Relaxed structures from a DFT study of N on O's site in amorphous InGaZnO4 of low density (5.53 g/cm³)

They can include metastable forms and reference structures, such as a clean host or a free molecule. Learned potentials proposed many of the starting structures, and made any amorphous part.

A periodic cell (Ga24In24NO95Zn24, charge -1), relaxed in HSE06:
168
Lattice="13.1425 0 0 0 13.1425 0 0 0 13.1425" pbc="T T T"
O 3.688 0.088 0.106
Zn 5.352 4.424 0.101
Zn 9.924 7.126 0.243
O 5.394 10.75 0.245
Zn 7.5 2.104 0.29
O 11.8 7.313 0.341
O 11.278 1.034 0.389
O 3.528 5.147 0.551
O 11.289 4.156 0.815
Ga 8.347 9.597 0.913
Ga 6.589 12.086 0.881
O 4.004 7.892 1.075
In 11.685 9.926 1.141
Zn 2.329 3.646 1.23
In 12.71 5.622 1.236
Ga 2.146 8.412 1.238
O 6.954 8.374 1.203
O 2.775 10.184 1.315
O 0.89 13.031 1.27
Ga 5.264 9.243 1.386
O 6.13 5.48 1.516
O 8.045 11.251 1.459
Ga 12.3 0.378 1.728
O 9.931 8.991 1.67
In 9.443 4.144 1.817
O 9.012 6.202 1.774
Zn 3.932 0.681 1.923
Ga 4.415 6.213 1.891
O 8.075 2.457 2.122
O 3.647 2.521 2.197
O 0.314 9.47 2.162
O 11.718 11.786 2.187
O 5.905 0.052 2.257
Ga 7.233 6.787 2.302
In 1.552 11.397 2.376
O 0.953 4.364 2.461
O 1.474 7.158 2.583
O 11.864 6.815 2.994
O 5.51 10.02 3.038
O 12.319 1.648 3.094
O 3.59 5.203 3.336
O 5.248 7.16 3.288
In 9.922 7.803 3.376
Ga 0.039 8.09 3.417
O 3.315 12.541 3.352
In 6.958 1.601 3.559
Ga 3.911 3.406 3.739
O 10.314 4.004 3.711
Ga 1.681 5.597 3.808
In 5.268 11.853 3.865
N 7.893 7.548 3.957
In 10.558 2 4.198
In 0.297 3.011 4.201
Zn 6.317 8.689 4.191
O 11.174 9.478 4.179
O 0.785 11.785 4.2
In 11.909 11.394 4.307
O 5.563 3.005 4.415
Zn 11.471 5.432 4.486
O 2.353 3.334 4.777
Ga 4.293 6.651 4.791
O 6.157 0.292 4.949
O 0.16 4.986 4.865
O 10.899 13.097 4.912
O 8.663 1.567 4.972
O 2.507 6.628 5.155
O 0.24 8.265 5.231
In 2.311 12.896 5.178
O 10.415 6.851 5.335
Zn 8.455 6.574 5.571
O 4.984 8.266 5.634
O 5.302 10.961 5.75
O 0.958 1.24 5.828
O 11.775 2.527 5.845
Zn 6.143 4.178 5.942
Zn 9.189 12.909 5.86
In 11.503 8.536 6.027
O 8.007 11.47 5.951
O 3.628 1.285 6.083
O 5.127 5.696 6.106
Ga 5.427 1.357 6.267
O 8.026 4.834 6.349
Ga 2.284 2.478 6.426
Zn 8.444 2.843 6.396
Zn 1.478 7.436 6.519
In 3.857 9.758 6.591
O 2.721 11.51 6.563
O 12.434 11.489 6.626
In 12.194 0.506 6.651
Zn 8.205 9.804 6.928
Ga 6.459 11.798 6.882
O 6.549 2.594 6.986
O 8.061 7.85 7.192
O 10.086 9.597 7.229
In 5.967 7.217 7.291
Zn 1.048 10.905 7.344
O 2.034 9.131 7.439
Zn 11.6 3.286 7.625
O 10.143 13.058 7.621
O 5.627 0.087 7.658
O 9.565 3.084 7.984
O 2.191 3.338 7.965
O 11.702 7.813 7.959
Zn 10.941 11.219 7.996
O 4.697 8.58 8.256
O 6.93 10.657 8.282
O 1.348 6.758 8.376
Ga 9.812 7.984 8.358
O 12.237 1.462 8.535
In 8.175 4.882 8.452
O 12.395 4.655 8.608
Zn 1.207 4.846 8.746
O 6.428 5.959 8.829
O 9.722 6.175 8.933
O 1.142 11.852 9.035
In 9.635 1.317 9.084
Ga 13.059 7.658 9.138
Ga 5.917 0.846 9.296
In 2.733 8.569 9.393
O 5.028 2.493 9.594
Zn 3.059 2.768 9.633
In 5.701 9.831 9.643
O 7.679 0.701 9.705
Ga 11.258 5.465 9.782
O 11.427 10.78 9.768
O 9.387 8.834 9.944
In 2.949 12.293 9.911
Ga 0.106 1.199 10.027
O 3.782 10.367 9.994
O 0.769 8.97 10.136
O 1.998 1.169 10.259
O 7.725 3.895 10.267
Zn 5.431 6.66 10.377
O 2.156 4.35 10.518
O 12.255 6.802 10.535
O 4.84 13.03 10.457
O 3.575 7.173 10.602
Ga 5.968 3.58 10.718
In 0.169 10.961 10.691
O 6.485 8.325 10.774
O 10.475 4.346 10.972
O 10.005 1.309 11.089
O 12.749 2.663 11.109
Ga 10.286 10.137 11.113
Ga 8.222 8.035 11.151
O 12.89 13.023 11.322
O 5.287 5.082 11.428
Zn 8.337 13.095 11.376
Ga 8.782 4.675 11.566
O 9.619 11.737 11.734
Ga 0.999 3.614 11.766
O 2.034 11.639 11.766
In 2.599 6.115 12.038
O 8.671 6.45 11.952
Zn 12.901 7.941 12.032
Zn 11.053 12.982 11.999
Zn 5.099 0.841 12.161
O 11.95 9.939 12.221
O 5.853 2.671 12.425
In 11.005 2.798 12.358
O 9.052 9.125 12.397
In 1.631 0.458 12.537
O 0.812 5.146 12.741
O 6.992 0.262 12.766
O 1.557 7.838 12.77
O 1.809 2.464 12.932
Zn 3.546 11.203 12.919
O 8.821 3.486 12.966
